Relaxed crystal structures

Cs6SCl (C2/m), relaxed in vdW-DF3-opt2:
{"group": "C2/m", "cell": {"a": 8.497, "b": 16.078, "c": 8.512, "beta": 108.56}, "sites": [["Cs", "4i", 0.2454, 0, 0.759], ["Cs", "8j", 0.2396, 0.1442, 0.2436], ["S", "2a", 0, 0, 0], ["Cl", "2d", 0, 0.5, 0.5]]}

Cs2Cl (R-3m), relaxed in vdW-DF3-opt2:
{"group": "R-3m", "cell": {"a": 4.936, "c": 25.883}, "sites": [["Cl", "3a", 0, 0, 0], ["Cs", "6c", 0, 0, 0.2557]]}

CsKCl (R3m), relaxed in vdW-DF3-opt2:
{"group": "R3m", "cell": {"a": 4.664, "c": 24.51}, "sites": [["Cl", "3a", 0, 0, 0], ["Cs", "3a", 0, 0, 0.2451], ["K", "3a", 0, 0, 0.737]]}

Cs2LaS2 (R-3m), relaxed in vdW-DF3-opt2:
{"group": "R-3m", "cell": {"a": 4.326, "c": 37.837}, "sites": [["La", "3a", 0, 0, 0], ["S", "6c", 0, 0, 0.3738], ["Cs", "6c", 0, 0, 0.2314]]}

Cs2NaS (P63/mmc), relaxed in vdW-DF3-opt2:
{"group": "P6_3/mmc", "cell": {"a": 4.76, "c": 19.177}, "sites": [["Na", "2b", 0, 0, 0.25], ["S", "2d", "1/3", "2/3", 0.75], ["Cs", "4f", "1/3", "2/3", 0.1209]]}

Cs4ICl (R-3m), relaxed in vdW-DF3-opt2:
{"group": "R-3m", "cell": {"a": 5.069, "c": 53.749}, "sites": [["Cl", "3a", 0, 0, 0], ["I", "3b", 0, 0, 0.5], ["Cs", "6c", 0, 0, 0.3695], ["Cs", "6c", 0, 0, 0.1214]]}

Ca3SCl (P-3m1), relaxed in vdW-DF3-opt2:
{"group": "P-3m1", "cell": {"a": 3.953, "c": 22.062}, "sites": [["Ca", "2d", "1/3", "2/3", 0.0714], ["Ca", "2d", "1/3", "2/3", 0.7821], ["S", "2c", 0, 0, 0.2934], ["Ca", "2d", "1/3", "2/3", 0.3689], ["Cl", "2d", "1/3", "2/3", 0.5656]]}

Cs2Cl (I4/mmm), relaxed in vdW-DF3-opt2:
{"group": "I4/mmm", "cell": {"a": 4.288, "c": 17.116}, "sites": [["Cl", "2a", 0, 0, 0], ["Cs", "4e", 0, 0, 0.3848]]}

CsRbCl (R3m), relaxed in vdW-DF3-opt2:
{"group": "R3m", "cell": {"a": 4.789, "c": 25.06}, "sites": [["Cl", "3a", 0, 0, 0], ["Cs", "3a", 0, 0, 0.2508], ["Rb", "3a", 0, 0, 0.7417]]}

Cs2Cl (P-3m1), relaxed in vdW-DF3-opt2:
{"group": "P-3m1", "cell": {"a": 4.933, "c": 8.663}, "sites": [["Cl", "1a", 0, 0, 0], ["Cs", "2d", "1/3", "2/3", 0.2322]]}

Cs2Cl (P4/nmm), relaxed in vdW-DF3-opt2:
{"group": "P4/nmm", "origin": 2, "cell": {"a": 4.944, "c": 14.561}, "sites": [["Cs", "2c", 0.25, 0.25, 0.1171], ["Cs", "2c", 0.25, 0.25, 0.6394], ["Cl", "2c", 0.25, 0.25, 0.8815]]}

Cs2Cl (P4/mmm), relaxed in vdW-DF3-opt2:
{"group": "P4/mmm", "cell": {"a": 4.931, "c": 22.119}, "sites": [["Cs", "1a", 0, 0, 0], ["Cl", "1c", 0.5, 0.5, 0], ["Cl", "2g", 0, 0, 0.1561], ["Cs", "2h", 0.5, 0.5, 0.155], ["Cs", "2g", 0, 0, 0.3153], ["Cs", "1d", 0.5, 0.5, 0.5]]}
